Relaxed point defects in Cu2CdSiSe3S (Cm)

Each is one defect in a periodic cell, named by the atoms that it adds and removes. Nearby atoms may have rearranged, and its site needn't be the most stable one. Unless it was free, the lattice is the bulk crystal's, which may come from another functional.

Cd in place of one Si atom (Cd7Cu12S6Se18Si5, charge -1, atomic moments summing to 0.9 μB), loosely relaxed in r2SCAN:
48
Lattice="3.9344 -8.0222 -5.3699 4.0626 -8.0222 5.3594 -7.997 -8.0222 0.0105" pbc="T T T"
S -4.022 -16.042 -4.385
S -0.265 -12.027 -4.138
Cd -2.095 -16.023 -2.849
Si -1.957 -12.04 -2.779
Cd 2.028 -8.032 -2.842
Cd 1.898 -11.929 -2.718
Cd 1.993 -4.092 -2.702
Se 1.954 -17.861 -1.393
Se 1.949 -14.236 -1.422
Se -5.899 -9.822 -1.397
Se -2.009 -18.228 -1.335
Se -1.989 -13.831 -1.328
Se 6.015 -13.797 -1.349
Se -1.963 -10.248 -1.347
Se -1.95 -5.841 -1.294
Se 2.008 -9.964 -1.1
Se 2.034 -6.089 -1.113
Cu 0.076 -22.115 -0.115
Cu 3.96 -18.201 -0.099
Cu 3.931 -13.899 -0.073
Cu 0.063 -1.932 -0.115
Cu -0.025 -17.966 0.001
Cu -0.002 -14.172 -0.013
Cu -3.969 -10.105 -0.002
Cu -3.978 -5.888 0.014
Cu -3.961 -13.877 0.103
Cu 4.022 -10.19 0.086
Cu -0.024 -9.958 0.091
Cu 0.021 -6.085 0.103
Se 4.035 -16.06 0.941
Se 0.285 -20.071 1.179
S -0.191 -16.07 1.205
Se -3.706 -16.049 1.206
Se 0.299 -12.104 1.22
Se -3.726 -8.01 1.174
Se 0.236 -3.947 1.228
S 3.855 -12.101 1.3
S -4.206 -11.965 1.28
S -0.215 -8.037 1.269
Cd 2.024 -16.041 2.527
Cd -1.988 -12.025 2.537
Si -1.865 -16.046 2.555
Si 2.134 -12.09 2.602
Si -5.918 -11.99 2.606
Si -1.925 -8.024 2.576
Cd 2.008 -8.005 2.58
Se -1.838 -14.237 3.949
Se 2.087 -10.267 3.988

Si in place of one S atom (Cd6Cu12S5Se18Si7, charge -2), relaxed in r2SCAN:
48
Lattice="3.9344 -8.0222 -5.3699 4.0626 -8.0222 5.3594 -7.997 -8.0222 0.0105" pbc="T T T"
Si 3.684 -8.032 -4.463
S -0.239 -12.034 -4.095
Cd -2.354 -16.002 -2.942
Si 2.133 -8.026 -2.844
Si -1.934 -12.03 -2.73
Cd 1.964 -11.937 -2.74
Se -1.98 -18.244 -1.363
Se 2.061 -17.853 -1.363
Se 2.082 -14.247 -1.375
Se -5.931 -9.86 -1.418
Se -1.954 -13.825 -1.311
Se 6.111 -13.785 -1.297
Se -1.996 -10.24 -1.294
Se 1.975 -9.781 -1.267
Se 1.988 -6.242 -1.321
Se -1.991 -5.825 -1.313
Cu 0.021 -17.907 -0.066
Cu 0.062 -14.189 -0.062
Cu 0.055 -1.99 -0.062
Cu 4.043 -18.139 0.017
Cu 4.067 -13.978 0.013
Cu -4.009 -13.924 0
Cu 4.002 -10.165 -0.027
Cu 0.001 -6.169 0.02
Cu 0.124 -22.041 0.052
Cu -4.025 -10.088 0.05
Cu -0.027 -9.944 0.06
Cu -3.993 -5.925 0.065
Se 0.341 -19.962 1.2
Se -3.723 -16.056 1.197
S -0.199 -16.051 1.203
Se 0.27 -12.105 1.151
S 3.797 -12.068 1.226
S -4.245 -12.026 1.233
Se 0.254 -4.049 1.182
Se 4.193 -16.067 1.251
Se -3.727 -8.02 1.272
S -0.139 -8.049 1.284
Cd 6.033 -12.117 2.527
Cd -2.026 -12.012 2.513
Cd 1.957 -16.053 2.59
Si -1.885 -16.043 2.566
Si 2.082 -12.076 2.561
Si -5.942 -12.022 2.609
Si -1.867 -8.022 2.575
Cd 2.062 -8.001 2.702
Se -1.849 -14.224 3.958
Se 2.107 -10.307 3.992

Si in place of one S atom (Cd6Cu12S5Se18Si7, charge -1, atomic moments summing to 0.6 μB), loosely relaxed in r2SCAN:
48
Lattice="3.9344 -8.0222 -5.3699 4.0626 -8.0222 5.3594 -7.997 -8.0222 0.0105" pbc="T T T"
Si 3.74 -8.026 -4.398
S -0.266 -12.035 -4.102
Cd -2.28 -15.995 -2.878
Cd 1.935 -11.988 -2.755
Si 2.086 -8.029 -2.822
Si -1.947 -12.049 -2.726
Se 2.075 -14.252 -1.359
Se -5.887 -9.838 -1.39
Se -1.977 -18.24 -1.346
Se 2.053 -17.853 -1.331
Se -1.947 -13.824 -1.286
Se 6.047 -13.785 -1.342
Se -1.991 -10.242 -1.316
Se 1.995 -9.807 -1.302
Se 1.997 -6.243 -1.323
Se -1.985 -5.809 -1.312
Cu 0.064 -1.971 -0.154
Cu 0.13 -22.083 -0.129
Cu 4.029 -18.129 0.048
Cu 0.014 -17.977 -0.016
Cu 0.066 -14.178 -0.03
Cu 4.048 -13.97 0.029
Cu -4.007 -13.932 0.006
Cu 3.999 -10.165 -0.022
Cu -0.003 -9.914 0.026
Cu 0.004 -6.147 0.014
Cu -3.969 -10.099 0.079
Cu -3.968 -5.923 0.081
Se 0.302 -20.075 1.211
Se -3.721 -16.063 1.192
S -0.194 -16.074 1.191
Se 0.276 -12.069 1.158
S 3.789 -12.059 1.234
S -4.239 -12.038 1.238
Se 0.248 -4.002 1.169
Se 4.189 -16.051 1.256
Se -3.725 -8.019 1.279
S -0.165 -8.035 1.273
Si -1.877 -16.053 2.547
Cd -2.021 -11.992 2.523
Cd 1.947 -16.042 2.6
Si 2.08 -12.063 2.572
Cd 5.993 -12.092 2.558
Si -5.934 -11.99 2.598
Si -1.876 -8.028 2.596
Cd 2.041 -7.997 2.642
Se -1.806 -14.235 3.94
Se 2.069 -10.273 3.994

Si in place of one Se atom (Cd6Cu12S6Se17Si7, charge -2), relaxed in r2SCAN:
48
Lattice="3.9344 -8.0222 -5.3699 4.0626 -8.0222 5.3594 -7.997 -8.0222 0.0105" pbc="T T T"
S 3.712 -8.075 -4.188
S -0.223 -12.031 -4.148
Cd -2.162 -16.001 -2.806
Si -1.945 -12.017 -2.827
Cd 1.961 -12.029 -2.758
Si 2.057 -7.89 -2.684
Cd 1.939 -4.318 -2.643
Se -1.99 -18.246 -1.354
Se 2.033 -14.281 -1.358
Se -1.93 -13.791 -1.354
Se 6.021 -13.825 -1.383
Se -1.979 -10.23 -1.376
Se -5.944 -9.887 -1.383
Se 2.018 -9.852 -1.358
Se 2.019 -17.845 -1.303
Se -1.999 -5.76 -1.325
Si 2.047 -6.281 -1.135
Cu -4.015 -13.872 -0.068
Cu 0.061 -6.162 -0.092
Cu 0.021 -1.922 -0.059
Cu -0.011 -22.191 0.008
Cu 4.061 -18.151 -0.03
Cu -0.023 -17.925 0.014
Cu 0.031 -14.128 0.004
Cu 4.018 -13.94 0.013
Cu -3.997 -10.138 0.002
Cu 3.982 -10.098 0.004
Cu 0.016 -9.903 -0.023
Cu -4.013 -5.916 0.013
Se 0.306 -20.055 1.153
Se 4.312 -16.064 1.158
Se -3.639 -16 1.156
S -0.151 -16.037 1.249
Se 0.242 -12.022 1.194
S 3.778 -12.024 1.202
Se -3.764 -8.039 1.218
S -0.275 -8.024 1.216
Se 0.273 -4.019 1.191
S -4.157 -12.018 1.276
Cd 2.01 -7.943 2.393
Si 2.105 -12.019 2.544
Si -1.861 -16.096 2.598
Cd 2.089 -15.989 2.556
Si -5.891 -12.011 2.576
Cd -1.993 -12.043 2.638
Si -1.925 -8.058 2.598
Se 2.094 -10.184 3.921
Se -1.919 -14.292 4.026

Si in place of one Se atom (Cd6Cu12S6Se17Si7, charge -1, atomic moments summing to 0.6 μB), loosely relaxed in r2SCAN:
48
Lattice="3.9344 -8.0222 -5.3699 4.0626 -8.0222 5.3594 -7.997 -8.0222 0.0105" pbc="T T T"
S 3.717 -8.042 -4.18
S -0.252 -12.053 -4.146
Cd -2.119 -16.029 -2.826
Si -1.972 -12.035 -2.82
Cd 1.928 -12.035 -2.774
Si 2.044 -7.935 -2.732
Cd 1.906 -4.244 -2.696
Se 2.009 -14.276 -1.368
Se 6.026 -13.824 -1.361
Se -1.972 -10.252 -1.37
Se -5.938 -9.862 -1.385
Se 2.028 -9.85 -1.373
Se -1.975 -18.241 -1.348
Se 2.031 -17.842 -1.326
Se -2.027 -13.822 -1.345
Se -1.904 -5.795 -1.339
Si 2.029 -6.238 -1.208
Cu 0.032 -1.876 -0.069
Cu 0.014 -22.165 0.002
Cu 4.045 -18.166 -0.017
Cu -0.001 -17.921 0.007
Cu -0.023 -14.141 -0.032
Cu -4.076 -13.898 0.035
Cu 3.998 -13.938 -0.004
Cu -3.987 -10.121 -0.004
Cu 3.991 -10.099 -0.022
Cu 0.028 -9.937 -0.031
Cu -3.953 -5.914 -0.026
Cu 0.094 -6.095 0.069
Se 0.282 -20.038 1.157
Se 4.297 -16.061 1.151
Se -3.672 -16.031 1.186
S -0.166 -16.034 1.238
Se 0.265 -12.05 1.184
S 3.782 -12.017 1.177
S -0.23 -8.061 1.226
Se -3.737 -8.023 1.193
Se 0.282 -3.962 1.204
S -4.177 -11.998 1.28
Cd 2.057 -16.031 2.549
Si 2.125 -12.033 2.541
Cd 2.016 -7.983 2.495
Si -1.861 -16.075 2.593
Si -5.888 -12.012 2.602
Cd -1.977 -12.038 2.614
Si -1.913 -8.05 2.583
Se -1.895 -14.275 4.02
Se 2.092 -10.228 3.957

Si in place of one Cu atom (Cd6Cu11S6Se18Si7, charge +3), loosely relaxed in r2SCAN:
48
Lattice="3.9344 -8.0222 -5.3699 4.0626 -8.0222 5.3594 -7.997 -8.0222 0.0105" pbc="T T T"
S -0.246 -12.06 -4.155
S 3.784 -7.919 -4.229
Cd -1.896 -16.046 -2.768
Si -1.858 -12.119 -2.753
Cd 1.959 -12.005 -2.806
Si 1.957 -7.956 -2.763
Se 2.056 -14.225 -1.373
Se -1.981 -10.297 -1.397
Se 2.029 -9.777 -1.384
Se -2.035 -18.262 -1.338
Se 2.013 -17.784 -1.281
Se -1.953 -13.872 -1.302
Se 6.038 -13.867 -1.314
Se -5.93 -9.84 -1.31
Se 2.027 -6.195 -1.336
Se -1.992 -5.836 -1.341
Si 0.013 -22.116 -0.079
Cu -0.061 -17.898 -0.055
Cu 4.001 -18.18 -0.009
Cu 0.068 -14.183 0.008
Cu -3.987 -13.919 0.003
Cu -3.931 -10.17 0.013
Cu 3.945 -10.109 0.016
Cu -0.004 -9.926 -0.002
Cu -0.007 -6.114 -0.006
Cu -3.981 -5.919 0.02
Cu 0.045 -1.868 -0.014
Cu 3.975 -13.965 0.057
Se 0.241 -20.141 1.147
Se -3.66 -8.051 1.146
Se 4.275 -16.067 1.156
Se -3.751 -16.033 1.182
S -4.142 -12.052 1.247
Se 0.275 -12.058 1.172
S 3.753 -12.031 1.197
S -0.182 -8.026 1.22
Se 0.321 -4.012 1.186
S -0.218 -16.058 1.268
Si -1.943 -16.143 2.549
Si -5.838 -11.95 2.544
Cd -1.948 -11.858 2.541
Cd 1.982 -8.188 2.522
Cd 2.011 -16.056 2.574
Si 2.083 -12.059 2.587
Cd 5.845 -12.025 2.602
Si -1.867 -8.005 2.587
Se -1.941 -14.232 4.039
Se 2.092 -10.298 4.063

Si in place of one Cu atom (Cd6Cu11S6Se18Si7, charge +2, atomic moments summing to 0.7 μB), relaxed in r2SCAN:
48
Lattice="3.9344 -8.0222 -5.3699 4.0626 -8.0222 5.3594 -7.997 -8.0222 0.0105" pbc="T T T"
S -0.262 -12.053 -4.149
S 3.703 -8.072 -4.071
Cd -1.976 -16.041 -2.768
Si -1.897 -12.08 -2.76
Cd 1.939 -12.01 -2.797
Si 1.956 -8.048 -2.713
Se 2.071 -14.232 -1.366
Se -1.999 -10.269 -1.383
Se -2.025 -18.265 -1.345
Se 2.039 -17.806 -1.325
Se -1.968 -13.849 -1.315
Se 6.036 -13.829 -1.308
Se -5.96 -9.784 -1.317
Se 1.982 -9.839 -1.302
Se 2.022 -6.238 -1.328
Se -1.97 -5.825 -1.328
Si 0.113 -22.151 -0.058
Cu -0.016 -17.936 -0.092
Cu 4.012 -18.175 -0.004
Cu 0.061 -14.188 -0.034
Cu -3.993 -13.932 0.006
Cu -3.968 -10.127 0.005
Cu 3.962 -10.133 0.015
Cu -0.048 -9.938 0.025
Cu 0.006 -6.131 0.001
Cu -3.984 -5.912 0.006
Cu 0.017 -1.89 0.006
Cu 3.992 -13.966 0.076
Se 0.31 -12.075 1.147
Se 0.244 -20.039 1.185
S -0.192 -16.084 1.198
Se 4.264 -16.084 1.189
Se -3.735 -16.044 1.176
S -4.194 -12.035 1.209
S 3.792 -12.039 1.231
Se -3.69 -8.025 1.175
S -0.187 -8.034 1.228
Se 0.292 -4.028 1.187
Cd -1.966 -11.832 2.434
Si -1.892 -16.088 2.516
Cd 1.99 -16.038 2.57
Si 2.098 -12.059 2.587
Si -5.867 -11.971 2.552
Cd 5.9 -12.028 2.643
Cd 1.997 -8.112 2.554
Si -1.872 -8 2.588
Se -1.79 -14.159 3.846
Se 2.088 -10.28 4.037

Si in place of one Cd atom (Cd5Cu12S6Se18Si7, charge +2), loosely relaxed in r2SCAN:
48
Lattice="3.9344 -8.0222 -5.3699 4.0626 -8.0222 5.3594 -7.997 -8.0222 0.0105" pbc="T T T"
S -0.255 -12.058 -4.163
S -3.983 -16.057 -4.018
Si -1.986 -12.067 -2.891
Si -2.064 -16.04 -2.792
Cd 1.944 -12.021 -2.799
Si 2.11 -8.027 -2.687
Se -1.987 -18.055 -1.478
Se -1.972 -14.047 -1.458
Se -1.979 -10.347 -1.369
Se 2.018 -17.849 -1.292
Se 2.005 -14.243 -1.333
Se 6.048 -13.727 -1.334
Se -5.954 -9.825 -1.349
Se 2.034 -9.837 -1.302
Se 2.036 -6.217 -1.318
Se -1.98 -5.835 -1.342
Cu 0.067 -22.23 -0.017
Cu 4.045 -18.158 0.003
Cu -0.047 -17.919 -0.032
Cu -0.022 -14.174 0.004
Cu -3.944 -13.964 -0.006
Cu 4.009 -13.935 -0.003
Cu -3.982 -10.104 -0.009
Cu 4.043 -10.1 -0.003
Cu -0.017 -9.929 0.001
Cu -0.006 -6.139 0
Cu -4.013 -5.944 -0.009
Cu 0.04 -1.857 0
Se 0.232 -20.078 1.12
Se 0.283 -4.011 1.149
Se -3.743 -16.045 1.218
Se 4.444 -16.043 1.163
S -4.142 -12.036 1.193
Se 0.279 -12.047 1.165
S 3.806 -12.036 1.206
S -0.342 -8.041 1.206
S -0.176 -16.067 1.253
Se -3.957 -8.031 1.285
Cd 2.083 -16.075 2.545
Si -5.862 -12.016 2.492
Si -1.891 -16.057 2.575
Cd -1.962 -12.017 2.583
Si 2.11 -12.043 2.57
Cd 5.98 -12.026 2.562
Cd 1.924 -7.97 2.569
Si -1.942 -8.033 2.668
Se -1.901 -14.257 3.976
Se 2.096 -10.228 3.995

Si in place of one Cd atom (Cd5Cu12S6Se18Si7, charge +1, atomic moments summing to 0.6 μB), relaxed in r2SCAN:
48
Lattice="3.9344 -8.0222 -5.3699 4.0626 -8.0222 5.3594 -7.997 -8.0222 0.0105" pbc="T T T"
S -0.256 -12.062 -4.151
S 3.758 -8.024 -4.05
Si -2.073 -16.059 -3.007
Si -1.974 -12.101 -2.854
Cd 1.939 -12.025 -2.79
Si 1.993 -8.019 -2.73
Se -1.987 -18.049 -1.486
Se -1.983 -14.069 -1.49
Se 2.027 -14.255 -1.351
Se 2.039 -17.851 -1.324
Se 6.043 -13.719 -1.322
Se -1.962 -10.369 -1.343
Se -5.963 -9.815 -1.315
Se 2.023 -9.824 -1.32
Se 2.022 -6.214 -1.34
Se -1.965 -5.826 -1.336
Cu -0.033 -17.901 -0.056
Cu 0.023 -22.21 0.025
Cu 4.031 -18.164 0.006
Cu -0.028 -14.184 -0.041
Cu -3.944 -13.966 -0.026
Cu 4.004 -13.922 -0.004
Cu -3.966 -10.108 0.006
Cu 4.043 -10.101 -0.018
Cu 0.004 -9.934 0.015
Cu 0.012 -6.124 0.005
Cu -3.987 -5.945 0.007
Cu 0.016 -1.855 0.029
Se 0.251 -20.048 1.139
S -0.194 -16.059 1.25
Se -3.719 -16.045 1.216
Se 4.283 -16.043 1.18
Se 0.278 -12.069 1.164
S -4.164 -12.048 1.201
S 3.805 -12.025 1.211
Se -3.712 -8.034 1.25
S -0.173 -8.035 1.233
Se 0.281 -4.004 1.171
Si -5.872 -11.988 2.529
Cd 2.006 -16.097 2.603
Si -1.888 -16.05 2.598
Cd -1.975 -12.035 2.587
Si 2.109 -12.045 2.573
Cd 5.99 -12.013 2.567
Si -1.835 -8.034 2.616
Cd 2.012 -7.97 2.617
Se -1.914 -14.264 4.028
Se 2.092 -10.243 4.01

Cd in place of one Cu atom (Cd13Cu23S12Se36Si12, charge +1), relaxed in r2SCAN:
96
Lattice="-12.0596 0 -5.3489 0.1282 -8.0222 10.7292 0.1282 8.0222 10.7292" pbc="T T T"
Cd -9.945 -0.038 -2.678
Se -9.974 -2.264 -1.297
Se -10.013 2.231 -1.329
Cu -11.99 -2.118 0.023
Cu -7.966 -1.885 0.024
Cu -8.024 1.883 0.014
Se -11.715 0 1.178
Se -3.707 -0.022 1.175
S -8.199 -0.001 1.254
S -0.159 -0.166 1.361
Cd -9.942 -3.913 2.492
Si -9.895 0.011 2.585
Cd -5.98 0.002 2.58
Si -1.923 -0.036 2.623
Cd -9.973 3.995 2.588
Se -5.943 -2.22 4.014
Se -9.915 -1.775 4.029
Se -1.945 -1.816 4.048
Se -9.934 1.788 4.033
Se -1.937 1.769 4.037
Se -5.941 2.218 4.022
Se -9.906 6.235 4.014
Cd -11.93 -6.084 5.33
Cu -11.904 6.067 5.345
Cu -7.854 -5.892 5.424
Cu -7.931 -2.117 5.388
Cu -3.974 -1.884 5.362
Cu -3.965 1.886 5.373
Cu -7.952 2.125 5.375
Cu 0.047 2.12 5.381
Cu -7.931 5.887 5.378
Se -3.674 -4.001 6.504
Se -7.646 0.005 6.536
Se -11.641 3.986 6.549
Se -3.651 4.008 6.527
S -8.136 -4.004 6.625
S -0.138 -4.016 6.596
S -4.133 -0.005 6.611
S -8.125 4.008 6.622
S -0.129 4.009 6.611
Se -11.691 -3.833 6.668
Si -1.855 -3.977 7.89
Si -5.827 -0.002 7.946
Cd -1.918 0.003 7.934
Cd -5.905 3.997 7.95
Si -1.832 3.997 7.935
Si -9.799 -3.988 7.992
Cd -5.908 -4.015 7.957
Cd -9.896 -0.002 7.954
Si -9.819 3.996 7.955
Se -2.049 -5.837 9.246
Se -5.895 -6.239 9.389
Se -9.832 -2.207 9.421
Se -1.873 -2.229 9.37
Se -5.843 -1.794 9.383
Se -5.839 1.782 9.389
Se -9.842 2.212 9.398
Se -1.862 2.214 9.376
Se -1.857 5.78 9.386
Se -5.849 6.228 9.383
Cu -3.862 -2.13 10.745
Cu -7.83 -1.905 10.747
Cu 0.118 -1.814 10.668
Cu -7.841 1.872 10.733
Cu 0.115 1.881 10.726
Cu -11.856 2.134 10.729
Cu -3.852 2.123 10.743
Cu -3.863 5.884 10.735
Cu -3.94 -5.932 10.782
Cu -11.849 -2.13 10.755
Se -7.595 -4.024 11.9
Se -11.565 0.01 11.885
Se -3.571 -0.006 11.89
Se -7.543 4 11.867
S -4.082 -4.02 11.981
S -8.032 -0.017 11.964
S -0.06 0.012 11.985
S -4.05 4.006 11.982
Si -5.785 -4.017 13.314
Si -9.735 -0.032 13.268
Cd -5.818 -0.003 13.313
Si -1.763 0.002 13.31
Si -5.751 4.01 13.309
Cd -1.837 4.002 13.31
Cd -1.947 -3.995 13.41
Se -9.61 1.83 14.629
Se -5.807 -2.225 14.747
Se -5.763 2.222 14.749
Se -1.795 -1.762 14.785
Se -1.787 1.789 14.75
Cu -3.836 -1.899 16.094
Cu -3.783 1.884 16.104
Se -7.519 -0.009 17.264
S -4.027 -0.004 17.32
Cd -1.796 -0.109 18.58
Si -5.702 -0.005 18.678

Cu in place of one Cd atom (Cd11Cu25S12Se36Si12, charge -1), relaxed in r2SCAN:
96
Lattice="-12.0596 0 -5.3489 0.1282 -8.0222 10.7292 0.1282 8.0222 10.7292" pbc="T T T"
Cu -10.122 0.01 -2.793
Se -9.982 -2.051 -1.454
Se -9.983 2.06 -1.45
Cu -11.923 -2.105 -0.033
Cu -8.042 -1.875 -0.032
Cu -8.043 1.877 -0.027
Cu -11.93 2.127 -0.028
Se -11.692 0.008 1.179
Se -3.644 0.004 1.163
S -8.18 -0.002 1.259
S -0.039 0.002 1.332
Cd -9.969 -4.013 2.578
Si -9.876 0.002 2.591
Cd -5.926 -0.004 2.552
Si -1.796 0.002 2.559
Cd -9.966 4.008 2.582
Se -9.917 -6.233 4.02
Se -5.905 -2.214 4.026
Se -9.897 -1.791 4.034
Se -1.898 -1.775 4.022
Se -9.898 1.792 4.039
Se -1.899 1.779 4.024
Se -5.904 2.215 4.02
Se -9.924 6.237 4.015
Cu -11.9 -6.157 5.417
Cu -7.949 -5.956 5.437
Cu -7.902 -2.124 5.398
Cu -11.897 -1.891 5.4
Cu -3.899 -1.888 5.377
Cu -11.897 1.892 5.403
Cu -3.901 1.888 5.378
Cu -7.901 2.128 5.394
Cu -7.964 5.967 5.437
Cu -11.905 6.162 5.417
Se -11.639 -4.018 6.547
Se -3.648 -4.013 6.539
Se -11.635 4.023 6.546
Se -3.649 4.014 6.541
S -8.131 -4.022 6.623
S -0.124 -3.984 6.589
Se -7.646 0.003 6.56
S -4.118 -0.001 6.621
S -8.132 4.025 6.62
S -0.125 3.994 6.596
Si -1.814 -4.011 7.936
Cd -1.887 -0.002 7.948
Si -1.817 4.016 7.94
Si -9.825 -4.091 7.974
Cd -5.922 -4.036 7.959
Cd -9.901 0.002 8.014
Si -5.817 0 7.957
Cd -5.925 4.035 7.957
Si -9.822 4.096 7.975
Se -5.851 -6.244 9.409
Se -1.828 -5.803 9.379
Se -9.862 -2.269 9.394
Se -1.839 -2.226 9.39
Se -5.85 -1.793 9.393
Se -5.842 1.796 9.392
Se -1.838 2.227 9.388
Se -9.844 2.275 9.397
Se -1.833 5.808 9.385
Se -5.85 6.247 9.403
Cu -3.84 -5.896 10.74
Cu -11.859 -2.129 10.749
Cu -3.847 -2.126 10.743
Cu -7.88 -1.895 10.735
Cu -7.854 1.899 10.746
Cu -11.85 2.138 10.742
Cu -3.843 2.128 10.743
Cu -3.842 5.903 10.744
Se -7.583 -4.026 11.885
Se -11.596 0.006 11.899
Se -3.586 0.001 11.904
Se -7.582 4.033 11.888
S -4.06 -4.009 11.992
S -8.072 0 11.97
S -0.056 -0.001 11.992
S -4.058 4.011 11.991
Si -5.773 -4.01 13.312
Cd -1.826 -4.027 13.318
Si -9.772 0.004 13.308
Cd -5.858 -0.002 13.319
Si -1.765 0.002 13.315
Si -5.77 4.015 13.313
Cd -1.824 4.025 13.317
Se -5.837 -2.223 14.764
Se -1.808 -1.789 14.754
Se -1.806 1.792 14.758
Se -5.83 2.224 14.759
Cu -3.841 -1.89 16.091
Cu -3.835 1.886 16.097
S -4.057 -0.004 17.337
Se -7.688 0.004 17.41
Si -5.778 0.003 18.665
Cd -1.826 -0.001 18.653

One Cu vacancy (Cd12Cu23S12Se36Si12, charge -1), relaxed in r2SCAN:
95
Lattice="-12.0596 0 -5.3489 0.1282 -8.0222 10.7292 0.1282 8.0222 10.7292" pbc="T T T"
Cd -10.111 0.036 -2.839
Se -9.999 -2.193 -1.365
Se -9.967 2.241 -1.354
Cu -11.993 -2.127 0.015
Cu -8.019 -1.887 -0.005
Cu -7.983 1.895 0.003
Cu -11.981 2.141 -0.007
Se -11.704 0.011 1.158
S -8.189 0.001 1.245
Se -3.707 0.009 1.164
S -0.24 0.028 1.207
Cd -10 -4.102 2.644
Si -9.89 -0.008 2.575
Cd -5.962 0.005 2.571
Si -1.864 -0.03 2.559
Cd -9.96 4.013 2.585
Se -5.949 -2.216 4.013
Se -9.94 -1.803 4.003
Se -1.941 -1.797 4.032
Se -9.909 1.783 4.022
Se -1.916 1.777 3.998
Se -5.905 2.228 4.021
Se -9.905 6.232 4.022
Se -10.021 -6.287 4.089
Cu -7.989 -5.892 5.33
Cu -7.963 -2.126 5.366
Cu -11.914 -1.917 5.427
Cu -3.962 -1.885 5.36
Cu -11.91 1.889 5.385
Cu -3.902 1.886 5.371
Cu -7.913 2.13 5.376
Cu -7.912 5.913 5.38
Cu -11.912 6.148 5.394
Se -11.578 -4.071 6.471
Se -3.66 -4.005 6.518
Se -7.654 -0.001 6.534
Se -11.646 4.013 6.54
Se -3.643 4.012 6.529
S -8.118 -4.01 6.616
S -0.142 -4.005 6.611
S -4.132 0 6.609
S -8.126 4.015 6.616
S -0.125 4.014 6.603
Si -9.842 -3.981 7.927
Cd -5.907 -4.023 7.946
Si -1.849 -4.022 7.948
Si -5.829 0.001 7.943
Cd -1.901 0.002 7.934
Si -9.827 4.023 7.95
Cd -5.904 4.016 7.946
Si -1.822 4.027 7.938
Cd -9.914 0.001 7.965
Se -5.833 -6.241 9.392
Se -1.741 -5.729 9.424
Se -9.833 -2.214 9.406
Se -1.846 -2.208 9.374
Se -5.834 -1.788 9.383
Se -5.85 1.792 9.387
Se -9.848 2.234 9.393
Se -1.849 2.232 9.377
Se -1.846 5.818 9.372
Se -5.854 6.234 9.392
Cu -3.791 -5.899 10.671
Cu -3.836 -2.127 10.744
Cu -7.836 -1.885 10.746
Cu -3.853 2.128 10.738
Cu -3.845 5.906 10.744
Cu -11.845 -2.114 10.752
Cu -7.854 1.9 10.751
Cu -11.851 2.124 10.761
Se -7.562 -4.009 11.9
Se -11.564 0 11.915
Se -3.583 0.004 11.902
Se -7.613 4.022 11.914
S -4.034 -4.024 11.972
S -8.053 0.002 11.977
S -0.067 0.002 11.971
S -4.067 4.012 11.981
Cd -1.746 -4.042 13.236
Si -5.732 -4.008 13.302
Si -9.741 0.032 13.335
Cd -5.849 0.004 13.315
Si -1.761 -0.007 13.309
Si -5.777 4.014 13.303
Cd -1.841 4.008 13.32
Se -1.778 -1.816 14.723
Se -5.771 -2.221 14.753
Se -1.79 1.778 14.755
Se -5.809 2.23 14.75
Cu -3.772 -1.879 16.104
Cu -3.811 1.88 16.1
Se -7.525 0.014 17.264
S -3.977 -0.002 17.363
Si -5.7 -0.001 18.669
Cd -1.747 0.089 18.729
